Relaxed point defects in Sr2La2O5 (Cmcm)

Each is one defect in a periodic cell, named by the atoms that it adds and removes. Nearby atoms may have rearranged, and its site needn't be the most stable one. Unless it was free, the lattice is the bulk crystal's, which may come from another functional.

One O vacancy (La20O49Sr20), relaxed in r2SCAN:
89
Lattice="-8.8374 -5.9697 0 8.8374 -5.9697 0 0 -11.9395 14.9186" pbc="T T T"
Sr 0 -11.944 0.022
Sr -5.3 -5.969 0.014
Sr -1.771 -5.976 0.006
Sr 1.771 -5.976 0.006
Sr 5.3 -5.969 0.014
O -3.534 -4.2 0.647
O 3.534 -4.2 0.647
O -1.768 -10.174 0.662
O 1.768 -10.174 0.662
O 0 -4.211 0.656
La -3.534 -8.801 1.726
La 0 -8.804 1.734
La 3.534 -8.801 1.726
La -1.77 -2.839 1.727
La 1.77 -2.839 1.727
O 0 -13.185 2.151
O -5.306 -7.206 2.155
O -1.769 -7.208 2.153
O 1.769 -7.208 2.153
O 5.306 -7.206 2.155
Sr -1.771 -11.796 3.721
Sr 1.771 -11.796 3.721
O -7.066 -10.07 3.716
O -3.537 -10.056 3.727
O 0 -10.06 3.74
O 3.537 -10.056 3.727
O 7.066 -10.07 3.716
Sr -3.539 -5.83 3.742
Sr 0 -5.83 3.729
Sr 3.539 -5.83 3.742
O -3.536 -13.158 5.311
O 0 -13.169 5.282
O 3.536 -13.158 5.311
O -1.767 -7.199 5.312
O 1.767 -7.199 5.312
La -1.769 -14.769 5.72
La 1.769 -14.769 5.72
La -3.541 -8.796 5.729
La 0 -8.794 5.745
La 3.541 -8.796 5.729
O 0 -16.145 6.78
O -5.296 -10.178 6.795
O 5.296 -10.178 6.795
O -1.766 -10.146 6.816
O 1.766 -10.146 6.816
Sr -7.074 -11.914 7.442
Sr 0 -11.941 7.394
Sr 7.074 -11.914 7.442
Sr -3.513 -11.925 7.479
Sr 3.513 -11.925 7.479
O -1.761 -13.74 8.039
O 1.761 -13.74 8.039
O -5.29 -13.7 8.103
O 5.29 -13.7 8.103
O 0 -7.731 8.136
La -3.503 -15.074 9.171
La 3.503 -15.074 9.171
La 0 -15.028 9.179
La -1.833 -9.025 9.186
La 1.833 -9.025 9.186
O -1.746 -16.667 9.602
O 1.746 -16.667 9.602
O -3.576 -10.653 9.617
O 3.576 -10.653 9.617
Sr -3.536 -18.029 11.195
Sr 0 -18.024 11.162
Sr 3.536 -18.029 11.195
O 0 -13.858 11.237
O -7.072 -13.805 11.189
O -3.557 -13.824 11.186
O 3.557 -13.824 11.186
O 7.072 -13.805 11.189
Sr -1.783 -12.124 11.313
Sr 1.783 -12.124 11.313
O -5.31 -16.679 12.787
O -1.782 -16.685 12.772
O 1.782 -16.685 12.772
O 5.31 -16.679 12.787
O 0 -10.727 12.803
La -1.762 -21.045 13.196
La 1.762 -21.045 13.196
La -3.542 -15.079 13.198
La 0 -15.104 13.218
La 3.542 -15.079 13.198
O -3.529 -19.682 14.272
O 0 -19.688 14.278
O 3.529 -19.682 14.272
O -1.773 -13.702 14.256
O 1.773 -13.702 14.256
